Relaxed point defects in AlTi3N4 (Pm-3m)

Each is one defect in a periodic cell, named by the atoms that it adds and removes. Nearby atoms may have rearranged, and its site needn't be the most stable one. Unless it was free, the lattice is the bulk crystal's, which may come from another functional.

He in place of one N atom (Al9HeN35Ti27), relaxed in r2SCAN:
72
Lattice="0 -4.2012 -8.4024 -8.4024 0 4.2012 -4.2012 8.4024 0" pbc="T T T"
Ti -4.22 -2.107 -6.3
N -2.117 -2.098 -6.31
N -4.203 0.001 -6.308
Ti -2.09 -0.025 -6.302
N -6.305 2.096 -6.304
Ti -4.209 2.11 -6.303
Ti -6.291 4.216 -6.323
N -4.199 4.198 -6.309
Ti -6.317 -2.11 -4.291
N -8.404 -2.107 -4.202
N -4.205 -2.108 -4.207
Ti -2.094 -2.104 -4.225
N -0.001 -2.105 -4.216
Al -8.411 -0.009 -4.199
N -6.307 -0.013 -4.212
Al -4.205 -0.016 -4.206
N -2.103 0.002 -4.203
Ti -10.503 2.103 -4.206
N -8.404 2.096 -4.212
Ti -6.302 2.083 -4.203
N -4.207 2.097 -4.209
Ti -2.113 2.113 -4.223
N -10.504 4.202 -4.2
Al -8.406 4.199 -4.206
N -6.303 4.191 -4.215
Al -4.211 4.202 -4.211
Ti -8.489 -2.121 -2.116
N -8.403 -0.008 -2.107
N -4.219 -0.015 -2.109
Ti -2.114 -0.004 -2.101
Ti -6.329 0.154 -2.137
N -10.513 2.082 -2.116
Ti -8.42 2.099 -2.104
N -6.31 2.127 -2.108
Ti -4.187 2.085 -2.115
N -2.099 2.092 -2.107
Ti -10.514 4.115 -2.108
N -8.413 4.197 -2.107
Ti -6.31 4.188 -2.106
N -4.204 4.188 -2.105
Ti -8.246 6.283 -2.13
N -6.275 6.283 -2.115
Ti -4.214 6.297 -2.112
He -5.829 -1.591 -1.585
Al -8.39 -0.006 -0.007
N -6.308 -0.013 -0.01
Al -4.219 -0.001 0
N -2.103 -0.009 -0.011
N -8.409 2.098 0
Ti -6.308 2.104 -0.005
N -4.2 2.095 -0.007
Ti -2.092 2.081 0.003
N -10.507 4.194 -0.012
Al -8.408 4.203 -0.018
N -6.305 4.201 0.001
Al -4.198 4.196 -0.003
N -2.102 4.194 -0.01
N -8.416 6.296 -0.018
Ti -6.312 6.303 0.008
N -4.208 6.298 -0.005
Ti -10.523 6.263 0.152
N -8.408 -0.002 2.098
Ti -6.304 0.009 2.11
Ti -8.397 2.102 2.108
N -6.302 2.093 2.082
Ti -10.503 4.188 2.08
N -8.408 4.195 2.097
Ti -6.312 4.183 2.106
N -10.52 6.293 2.129
Ti -8.402 6.285 2.085
N -8.401 8.391 2.094
Al -12.595 8.396 4.195
